Relaxed point defects in Pb3Ru4O13 (Pmma)

Each is one defect in a periodic cell, named by the atoms that it adds and removes. Nearby atoms may have rearranged, and its site needn't be the most stable one. Unless it was free, the lattice is the bulk crystal's, which may come from another functional.

One O vacancy (O103Pb24Ru32), relaxed in r2SCAN:
159
Lattice="7.2632 0 -10.1902 0 0 -20.3803 14.5264 14.4287 -20.3803" pbc="T T T"
O 18.567 12.26 -44.607
Pb 16.396 9.08 -43.106
Pb 16.286 12.562 -43.091
O 18.615 13.084 -42.052
Ru 18.163 14.423 -40.766
O 14.976 8.558 -39.482
O 14.923 13.052 -39.477
O 17.725 13.064 -39.49
O 16.342 10.814 -38.767
Ru 16.352 12.599 -38.265
Ru 16.332 9.029 -38.244
O 12.68 7.213 -37.199
O 19.812 14.414 -37.067
O 14.864 12.289 -36.953
O 14.933 9.408 -36.934
O 17.757 12.227 -36.942
O 12.714 10.836 -36.292
Pb 14.525 7.216 -35.674
Ru 14.535 10.806 -35.667
Pb 14.608 14.425 -35.653
Pb 21.773 14.419 -35.638
O 16.343 10.824 -35.018
O 11.297 5.048 -34.421
O 11.229 9.354 -34.392
O 14.12 9.4 -34.408
O 18.566 12.204 -34.394
O 14.232 12.27 -34.341
O 12.699 7.215 -33.898
Ru 12.694 5.398 -33.102
Ru 12.72 9.031 -33.105
Ru 12.692 12.607 -33.106
Pb 9.135 1.867 -32.901
Pb 9.025 5.348 -32.916
Pb 16.187 12.377 -32.755
O 12.698 10.822 -32.583
O 11.343 5.867 -31.861
O 11.297 8.582 -31.873
O 14.078 8.563 -31.858
O 14.14 13.037 -31.856
O 18.604 13.082 -31.86
O 9.079 7.214 -31.318
Ru 10.892 7.213 -30.578
Ru 14.52 7.228 -30.565
Ru 18.162 14.407 -30.566
O 12.708 7.215 -29.837
O 19.962 14.425 -29.811
O 7.696 1.365 -29.299
O 7.665 5.846 -29.28
O 10.445 5.871 -29.292
O 10.493 8.583 -29.28
O 14.974 8.57 -29.282
O 14.943 13.078 -29.282
O 17.687 13.068 -29.306
O 9.079 3.615 -28.577
O 16.338 10.822 -28.551
Pb 12.658 9.084 -28.238
Pb 12.717 12.567 -28.199
Ru 9.07 1.829 -28.075
Ru 9.09 5.4 -28.054
Ru 16.332 9.033 -28.036
Ru 16.348 12.615 -28.036
O 9.079 7.214 -27.264
O 12.741 7.216 -27.008
O 5.609 0.015 -26.877
O 7.664 2.202 -26.752
O 7.595 5.067 -26.762
O 10.563 9.361 -26.762
O 14.856 12.293 -26.759
O 10.488 5.02 -26.743
O 14.935 9.38 -26.72
O 17.757 12.264 -26.731
O 5.443 3.608 -26.119
O 12.715 10.821 -26.119
Ru 7.264 3.61 -25.477
Ru 10.886 3.623 -25.477
Pb 10.897 7.212 -25.483
Ru 10.894 10.818 -25.477
Ru 14.528 10.819 -25.477
Ru 18.158 10.826 -25.479
Pb 3.648 0.01 -25.448
O 9.078 3.605 -24.827
O 16.344 10.829 -24.841
O 3.964 2.144 -24.191
O 6.855 2.225 -24.204
O 11.301 5.029 -24.218
O 6.932 5.073 -24.193
O 11.226 9.356 -24.193
O 14.124 9.381 -24.231
O 14.194 12.285 -24.191
O 9.079 7.214 -23.905
O 5.461 -0.001 -23.707
O 12.723 7.214 -23.708
Ru 5.457 1.825 -22.909
Ru 12.727 9.031 -22.912
Ru 12.701 12.603 -22.909
Pb 9.001 5.375 -22.695
Pb 9.157 9.054 -22.695
Pb 9.235 2.051 -22.565
O 5.436 3.614 -22.385
O 12.722 10.815 -22.385
O 6.817 1.347 -21.67
O 4.04 1.362 -21.69
O 6.865 5.858 -21.684
O 11.344 5.865 -21.667
O 11.293 8.571 -21.684
O 14.078 8.562 -21.671
O 14.118 13.066 -21.69
O 1.816 0 -21.104
O 9.079 7.214 -21.112
Ru 7.259 0.022 -20.376
Ru 10.901 7.201 -20.374
O 5.459 0.003 -19.62
O 12.713 7.214 -19.647
O 3.235 1.377 -19.097
O 7.734 1.361 -19.115
O 7.666 5.858 -19.079
O 10.447 5.859 -19.092
O 10.492 8.571 -19.079
O 9.083 3.606 -18.361
Pb 5.508 5.35 -18.056
Pb 12.65 9.079 -18.056
Pb 5.344 1.859 -17.984
Pb 12.814 12.57 -17.984
Ru 9.073 1.814 -17.846
Ru 9.089 5.395 -17.846
O 1.816 0 -17.135
O 9.079 7.214 -17.049
O 3.294 2.14 -16.572
O 7.596 5.073 -16.564
O 10.562 9.356 -16.564
O 7.664 2.165 -16.541
O 10.486 5.048 -16.53
O 5.444 3.593 -15.912
Pb 3.55 0.004 -15.273
Ru 7.263 3.602 -15.289
Ru 10.893 3.609 -15.287
Pb 7.259 7.207 -15.291
Pb 10.899 7.222 -15.291
O 9.077 3.6 -14.65
O 3.926 2.159 -13.961
O 6.854 2.168 -14.037
O 6.929 5.075 -14.012
O 9.079 7.214 -13.789
O 5.434 0.001 -13.517
Ru 5.466 1.822 -12.726
Ru 5.438 5.398 -12.725
O 5.46 3.607 -12.203
O 6.807 1.344 -11.482
O 4.018 1.391 -11.476
O 6.861 5.847 -11.493
O 1.816 0 -11.043
Ru 7.258 0.006 -10.195
Ru 7.266 7.216 -10.198
O 3.215 1.35 -8.902
Pb 5.5 5.345 -7.858
Pb 5.441 1.861 -7.818
O 1.816 0 -6.872
O 3.302 2.135 -6.378
O 1.816 0 -3.573
